Relaxed surfaces of Hf3GeN (Cmcm)

Miller indices refer to the conventional cell with roughly a = 3.4 Å, b = 11.0 Å, c = 8.6 Å. A slab's termination, or an adsorbate's site, needn't be the most stable one. Unless it was free, the lattice is the bulk crystal's, which may come from another functional.

A (130) slab (8 Ge, 24 Hf and 8 N atoms), relaxed in RPBE:
40
Lattice="7.6356 0 0 0 8.6148 0 0 0 23.8141" pbc="T T F"
Ge 2.036 6.461 7.328
Hf 4.685 6.461 7.835
Hf 7.353 4.823 7.928
Hf 7.353 8.1 7.928
Ge 0.731 2.154 8.089
N 5.166 4.311 8.112
N 5.166 8.611 8.112
Hf 2.985 0.47 8.45
Hf 2.985 3.838 8.45
Hf 5.635 2.154 8.588
Ge 7.346 6.461 10.057
Hf 2.473 6.461 10.208
Hf 5.144 4.752 10.431
Hf 5.144 8.171 10.431
N 2.898 0.013 10.664
N 2.898 4.294 10.664
Hf 0.683 0.489 10.828
Hf 0.683 3.818 10.828
Hf 3.405 2.154 11.088
Ge 6.149 2.154 11.219
Ge 4.977 6.461 12.595
Hf 0.086 6.461 12.726
Hf 2.807 4.797 12.986
Hf 2.807 8.126 12.986
N 0.593 4.321 13.15
N 0.593 8.602 13.15
Hf 5.982 0.444 13.383
Hf 5.982 3.863 13.383
Hf 1.017 2.154 13.606
Ge 3.78 2.154 13.757
Hf 5.491 6.461 15.226
Hf 0.505 4.777 15.364
Hf 0.505 8.145 15.364
N 5.96 0.004 15.702
N 5.96 4.304 15.702
Ge 2.76 6.461 15.725
Hf 3.773 0.515 15.886
Hf 3.773 3.792 15.886
Hf 6.441 2.154 15.979
Ge 1.455 2.154 16.486

A (130) slab with H added as an adsorbate (8 Ge, 1 H, 24 Hf and 8 N atoms), relaxed in RPBE with the first 20 atoms held:
41
Lattice="7.6356 0 0 0 8.6148 0 0 0 23.8141" pbc="T T F"
Ge 2.036 6.461 6.078
Hf 4.685 6.461 6.585
Hf 7.353 4.823 6.678
Hf 7.353 8.1 6.678
Ge 0.731 2.154 6.839
N 5.166 4.311 6.862
N 5.166 8.611 6.862
Hf 2.985 0.47 7.2
Hf 2.985 3.838 7.2
Hf 5.635 2.154 7.338
Ge 7.346 6.461 8.807
Hf 2.473 6.461 8.958
Hf 5.144 4.752 9.181
Hf 5.144 8.171 9.181
N 2.898 0.013 9.414
N 2.898 4.294 9.414
Hf 0.683 0.489 9.578
Hf 0.683 3.818 9.578
Hf 3.405 2.154 9.838
Ge 6.149 2.154 9.969
Ge 4.977 6.461 11.343
Hf 0.09 6.461 11.477
Hf 2.813 4.792 11.731
Hf 2.813 8.13 11.731
N 0.589 4.32 11.897
N 0.589 8.602 11.897
Hf 5.975 0.445 12.131
Hf 5.975 3.863 12.131
Hf 1.018 2.154 12.338
Ge 3.772 2.154 12.508
Hf 5.492 6.461 13.975
Hf 0.512 4.767 14.112
Hf 0.512 8.155 14.112
N 5.963 4.311 14.455
Ge 2.752 6.461 14.467
N 5.963 8.611 14.455
Hf 3.767 0.488 14.633
Hf 3.767 3.819 14.633
Hf 6.452 2.154 14.718
Ge 1.439 2.154 15.22
H 4.588 2.154 15.62

A (130) slab with H added as an adsorbate (8 Ge, 1 H, 24 Hf and 8 N atoms), relaxed in RPBE with the first 20 atoms held:
41
Lattice="7.6356 0 0 0 8.6148 0 0 0 23.8141" pbc="T T F"
Ge 2.036 6.461 6.078
Hf 4.685 6.461 6.585
Hf 7.353 4.823 6.678
Hf 7.353 8.1 6.678
Ge 0.731 2.154 6.839
N 5.166 4.311 6.862
N 5.166 8.611 6.862
Hf 2.985 0.47 7.2
Hf 2.985 3.838 7.2
Hf 5.635 2.154 7.338
Ge 7.346 6.461 8.807
Hf 2.473 6.461 8.958
Hf 5.144 4.752 9.181
Hf 5.144 8.171 9.181
N 2.898 0.013 9.414
N 2.898 4.294 9.414
Hf 0.683 0.489 9.578
Hf 0.683 3.818 9.578
Hf 3.405 2.154 9.838
Ge 6.149 2.154 9.969
Ge 4.979 6.461 11.358
Hf 0.085 6.461 11.479
Hf 2.803 4.795 11.724
Hf 2.803 8.127 11.724
N 0.592 4.322 11.914
N 0.592 8.6 11.914
Hf 5.979 0.443 12.138
Hf 5.979 3.865 12.138
Hf 1.015 2.154 12.338
Ge 3.773 2.154 12.501
Hf 5.497 6.461 14.004
Hf 0.493 4.798 14.133
Hf 0.493 8.124 14.133
N 5.92 0.034 14.443
N 5.92 4.273 14.443
Ge 2.762 6.461 14.438
Hf 3.758 0.51 14.621
Hf 3.758 3.797 14.621
Hf 6.424 2.154 14.726
H 7.324 6.461 15.043
Ge 1.438 2.154 15.197
